Relaxed surfaces of Cr4GaB4 (Immm)

Miller indices refer to the conventional cell with roughly a = 2.9 Å, b = 2.9 Å, c = 39.8 Å. A slab's termination, or an adsorbate's site, needn't be the most stable one. Unless it was free, the lattice is the bulk crystal's, which may come from another functional.

A (001) slab (8 B, 8 Cr and 2 Ga atoms), relaxed in RPBE:
18
Lattice="2.9198 0 0 0 2.9354 0 0 0 31.9472" pbc="T T F"
Ga 0 0 7.125
Cr 1.46 1.468 8.934
B 0 0 9.554
B 1.46 0 10.547
Cr 0 1.468 11.211
Cr 1.46 0 12.845
B 0 1.468 13.494
B 1.46 1.468 14.513
Cr 0 0 15.14
Cr 1.46 1.468 16.807
B 0 0 17.434
B 1.46 0 18.453
Cr 0 1.468 19.102
Cr 1.46 0 20.736
B 0 1.468 21.4
B 1.46 1.468 22.393
Cr 0 0 23.013
Ga 1.46 1.468 24.822

A (001) slab with H added as an adsorbate (32 B, 32 Cr, 8 Ga and 1 H atoms), relaxed in RPBE with the first 60 atoms held:
73
Lattice="0 5.8708 0 -5.8397 -2.9354 0 0 0 31.9472" pbc="T T F"
Ga -2.92 0 5.875
Ga 0 0 5.875
Ga -2.92 2.935 5.875
Ga 0 2.935 5.875
Cr -4.38 -1.468 7.684
Cr -4.38 1.468 7.684
Cr -1.46 1.468 7.684
Cr -1.46 4.403 7.684
B -2.92 0 8.304
B 0 0 8.304
B -2.92 2.935 8.304
B 0 2.935 8.304
B -4.38 0 9.297
B -1.46 0 9.297
B -4.38 2.935 9.297
B -1.46 2.935 9.297
Cr -2.92 -1.468 9.961
Cr -2.92 1.468 9.961
Cr 0 1.468 9.961
Cr 0 4.403 9.961
Cr -4.38 0 11.595
Cr -1.46 0 11.595
Cr -4.38 2.935 11.595
Cr -1.46 2.935 11.595
B -2.92 -1.468 12.244
B -2.92 1.468 12.244
B 0 1.468 12.244
B 0 4.403 12.244
B -4.38 -1.468 13.263
B -4.38 1.468 13.263
B -1.46 1.468 13.263
B -1.46 4.403 13.263
Cr -2.92 0 13.89
Cr 0 0 13.89
Cr -2.92 2.935 13.89
Cr 0 2.935 13.89
Cr -4.38 -1.468 15.557
Cr -4.38 1.468 15.557
Cr -1.46 1.468 15.557
Cr -1.46 4.403 15.557
B -2.92 0 16.184
B 0 0 16.184
B -2.92 2.935 16.184
B 0 2.935 16.184
B -4.38 0 17.203
B -1.46 0 17.203
B -4.38 2.935 17.203
B -1.46 2.935 17.203
Cr -2.92 -1.468 17.852
Cr -2.92 1.468 17.852
Cr 0 1.468 17.852
Cr 0 4.403 17.852
Cr -4.38 0 19.486
Cr -1.46 0 19.486
Cr -4.38 2.935 19.486
Cr -1.46 2.935 19.486
B -2.92 -1.468 20.15
B -2.92 1.468 20.15
B 0 1.468 20.15
B 0 4.403 20.15
B -4.38 -1.468 21.125
B -4.38 1.468 21.125
B -1.468 1.468 21.14
B -1.452 4.403 21.14
Cr -5.822 -2.923 21.781
Cr -5.822 -0.012 21.781
Cr -2.937 -0.012 21.781
Cr -2.937 2.948 21.781
Ga -4.38 1.468 23.44
Ga -1.47 1.468 23.506
Ga -1.45 4.403 23.506
Ga -4.38 -1.468 23.649
H -4.38 -1.468 25.225

A (001) slab with H added as an adsorbate (32 B, 32 Cr, 8 Ga and 1 H atoms), relaxed in RPBE with the first 60 atoms held:
73
Lattice="0 5.8708 0 -5.8397 -2.9354 0 0 0 31.9472" pbc="T T F"
Ga -2.92 0 5.875
Ga 0 0 5.875
Ga -2.92 2.935 5.875
Ga 0 2.935 5.875
Cr -4.38 -1.468 7.684
Cr -4.38 1.468 7.684
Cr -1.46 1.468 7.684
Cr -1.46 4.403 7.684
B -2.92 0 8.304
B 0 0 8.304
B -2.92 2.935 8.304
B 0 2.935 8.304
B -4.38 0 9.297
B -1.46 0 9.297
B -4.38 2.935 9.297
B -1.46 2.935 9.297
Cr -2.92 -1.468 9.961
Cr -2.92 1.468 9.961
Cr 0 1.468 9.961
Cr 0 4.403 9.961
Cr -4.38 0 11.595
Cr -1.46 0 11.595
Cr -4.38 2.935 11.595
Cr -1.46 2.935 11.595
B -2.92 -1.468 12.244
B -2.92 1.468 12.244
B 0 1.468 12.244
B 0 4.403 12.244
B -4.38 -1.468 13.263
B -4.38 1.468 13.263
B -1.46 1.468 13.263
B -1.46 4.403 13.263
Cr -2.92 0 13.89
Cr 0 0 13.89
Cr -2.92 2.935 13.89
Cr 0 2.935 13.89
Cr -4.38 -1.468 15.557
Cr -4.38 1.468 15.557
Cr -1.46 1.468 15.557
Cr -1.46 4.403 15.557
B -2.92 0 16.184
B 0 0 16.184
B -2.92 2.935 16.184
B 0 2.935 16.184
B -4.38 0 17.203
B -1.46 0 17.203
B -4.38 2.935 17.203
B -1.46 2.935 17.203
Cr -2.92 -1.468 17.852
Cr -2.92 1.468 17.852
Cr 0 1.468 17.852
Cr 0 4.403 17.852
Cr -4.38 0 19.486
Cr -1.46 0 19.486
Cr -4.38 2.935 19.486
Cr -1.46 2.935 19.486
B -2.92 -1.468 20.15
B -2.92 1.468 20.15
B 0 1.468 20.15
B 0 4.403 20.15
B -4.377 -1.468 21.143
B -4.369 1.468 21.137
B -1.462 1.468 21.143
B -1.471 4.403 21.137
Cr 0 2.949 21.732
Cr 0 5.857 21.732
Cr -2.92 0 21.816
Cr -2.92 2.935 21.816
Ga -4.453 -1.468 23.5
Ga -1.387 1.468 23.5
Ga -4.455 1.468 23.639
Ga -1.385 4.403 23.639
H 0 4.403 24.868

A (001) slab (32 B, 32 Cr and 8 Ga atoms), relaxed in RPBE with the first 60 atoms held:
72
Lattice="0 5.8708 0 -5.8397 -2.9354 0 0 0 31.9472" pbc="T T F"
Ga -2.92 0 5.875
Ga 0 0 5.875
Ga -2.92 2.935 5.875
Ga 0 2.935 5.875
Cr -4.38 -1.468 7.684
Cr -4.38 1.468 7.684
Cr -1.46 1.468 7.684
Cr -1.46 4.403 7.684
B -2.92 0 8.304
B 0 0 8.304
B -2.92 2.935 8.304
B 0 2.935 8.304
B -4.38 0 9.297
B -1.46 0 9.297
B -4.38 2.935 9.297
B -1.46 2.935 9.297
Cr -2.92 -1.468 9.961
Cr -2.92 1.468 9.961
Cr 0 1.468 9.961
Cr 0 4.403 9.961
Cr -4.38 0 11.595
Cr -1.46 0 11.595
Cr -4.38 2.935 11.595
Cr -1.46 2.935 11.595
B -2.92 -1.468 12.244
B -2.92 1.468 12.244
B 0 1.468 12.244
B 0 4.403 12.244
B -4.38 -1.468 13.263
B -4.38 1.468 13.263
B -1.46 1.468 13.263
B -1.46 4.403 13.263
Cr -2.92 0 13.89
Cr 0 0 13.89
Cr -2.92 2.935 13.89
Cr 0 2.935 13.89
Cr -4.38 -1.468 15.557
Cr -4.38 1.468 15.557
Cr -1.46 1.468 15.557
Cr -1.46 4.403 15.557
B -2.92 0 16.184
B 0 0 16.184
B -2.92 2.935 16.184
B 0 2.935 16.184
B -4.38 0 17.203
B -1.46 0 17.203
B -4.38 2.935 17.203
B -1.46 2.935 17.203
Cr -2.92 -1.468 17.852
Cr -2.92 1.468 17.852
Cr 0 1.468 17.852
Cr 0 4.403 17.852
Cr -4.38 0 19.486
Cr -1.46 0 19.486
Cr -4.38 2.935 19.486
Cr -1.46 2.935 19.486
B -2.92 -1.468 20.15
B -2.92 1.468 20.15
B 0 1.468 20.15
B 0 4.403 20.15
B -4.38 -1.468 21.145
B -4.38 1.468 21.144
B -1.46 1.468 21.143
B -1.46 4.403 21.143
Cr -2.92 0 21.765
Cr 0 0 21.765
Cr -2.92 2.935 21.765
Cr 0 2.935 21.765
Ga -4.38 -1.468 23.589
Ga -4.38 1.468 23.576
Ga -1.457 1.468 23.57
Ga -1.463 4.403 23.57

A (001) slab with S added as an adsorbate (32 B, 32 Cr, 8 Ga and 1 S atoms), relaxed in RPBE with the first 60 atoms held:
73
Lattice="0 5.8708 0 -5.8397 -2.9354 0 0 0 31.9472" pbc="T T F"
Ga -2.92 0 5.875
Ga 0 0 5.875
Ga -2.92 2.935 5.875
Ga 0 2.935 5.875
Cr -4.38 -1.468 7.684
Cr -4.38 1.468 7.684
Cr -1.46 1.468 7.684
Cr -1.46 4.403 7.684
B -2.92 0 8.304
B 0 0 8.304
B -2.92 2.935 8.304
B 0 2.935 8.304
B -4.38 0 9.297
B -1.46 0 9.297
B -4.38 2.935 9.297
B -1.46 2.935 9.297
Cr -2.92 -1.468 9.961
Cr -2.92 1.468 9.961
Cr 0 1.468 9.961
Cr 0 4.403 9.961
Cr -4.38 0 11.595
Cr -1.46 0 11.595
Cr -4.38 2.935 11.595
Cr -1.46 2.935 11.595
B -2.92 -1.468 12.244
B -2.92 1.468 12.244
B 0 1.468 12.244
B 0 4.403 12.244
B -4.38 -1.468 13.263
B -4.38 1.468 13.263
B -1.46 1.468 13.263
B -1.46 4.403 13.263
Cr -2.92 0 13.89
Cr 0 0 13.89
Cr -2.92 2.935 13.89
Cr 0 2.935 13.89
Cr -4.38 -1.468 15.557
Cr -4.38 1.468 15.557
Cr -1.46 1.468 15.557
Cr -1.46 4.403 15.557
B -2.92 0 16.184
B 0 0 16.184
B -2.92 2.935 16.184
B 0 2.935 16.184
B -4.38 0 17.203
B -1.46 0 17.203
B -4.38 2.935 17.203
B -1.46 2.935 17.203
Cr -2.92 -1.468 17.852
Cr -2.92 1.468 17.852
Cr 0 1.468 17.852
Cr 0 4.403 17.852
Cr -4.38 0 19.486
Cr -1.46 0 19.486
Cr -4.38 2.935 19.486
Cr -1.46 2.935 19.486
B -2.92 -1.468 20.15
B -2.92 1.468 20.15
B 0 1.468 20.15
B 0 4.403 20.15
B -4.38 -1.467 21.129
B -4.38 1.467 21.129
B -1.46 1.468 21.128
B -1.46 4.403 21.128
Cr -5.83 0 21.762
Cr -2.929 0 21.762
Cr -5.817 2.935 21.815
Cr -2.943 2.935 21.815
Ga -1.46 1.468 23.449
Ga -1.46 4.403 23.449
Ga -4.38 -1.434 23.604
Ga -4.38 1.434 23.604
S -4.381 0 25.438

A (001) slab with S added as an adsorbate (32 B, 32 Cr, 8 Ga and 1 S atoms), relaxed in RPBE with the first 60 atoms held:
73
Lattice="0 5.8708 0 -5.8397 -2.9354 0 0 0 31.9472" pbc="T T F"
Ga -2.92 0 5.875
Ga 0 0 5.875
Ga -2.92 2.935 5.875
Ga 0 2.935 5.875
Cr -4.38 -1.468 7.684
Cr -4.38 1.468 7.684
Cr -1.46 1.468 7.684
Cr -1.46 4.403 7.684
B -2.92 0 8.304
B 0 0 8.304
B -2.92 2.935 8.304
B 0 2.935 8.304
B -4.38 0 9.297
B -1.46 0 9.297
B -4.38 2.935 9.297
B -1.46 2.935 9.297
Cr -2.92 -1.468 9.961
Cr -2.92 1.468 9.961
Cr 0 1.468 9.961
Cr 0 4.403 9.961
Cr -4.38 0 11.595
Cr -1.46 0 11.595
Cr -4.38 2.935 11.595
Cr -1.46 2.935 11.595
B -2.92 -1.468 12.244
B -2.92 1.468 12.244
B 0 1.468 12.244
B 0 4.403 12.244
B -4.38 -1.468 13.263
B -4.38 1.468 13.263
B -1.46 1.468 13.263
B -1.46 4.403 13.263
Cr -2.92 0 13.89
Cr 0 0 13.89
Cr -2.92 2.935 13.89
Cr 0 2.935 13.89
Cr -4.38 -1.468 15.557
Cr -4.38 1.468 15.557
Cr -1.46 1.468 15.557
Cr -1.46 4.403 15.557
B -2.92 0 16.184
B 0 0 16.184
B -2.92 2.935 16.184
B 0 2.935 16.184
B -4.38 0 17.203
B -1.46 0 17.203
B -4.38 2.935 17.203
B -1.46 2.935 17.203
Cr -2.92 -1.468 17.852
Cr -2.92 1.468 17.852
Cr 0 1.468 17.852
Cr 0 4.403 17.852
Cr -4.38 0 19.486
Cr -1.46 0 19.486
Cr -4.38 2.935 19.486
Cr -1.46 2.935 19.486
B -2.92 -1.468 20.15
B -2.92 1.468 20.15
B 0 1.468 20.15
B 0 4.403 20.15
B -4.385 -1.466 21.139
B -4.385 1.467 21.14
B -1.455 1.469 21.139
B -1.455 4.402 21.139
Cr -2.897 0 21.73
Cr -2.943 2.935 21.731
Cr 0 0.001 21.83
Cr 0 2.937 21.792
Ga -4.275 -1.352 23.512
Ga -4.276 1.352 23.519
Ga -1.57 1.589 23.513
Ga -1.564 4.294 23.514
S -0.006 0.014 24.608
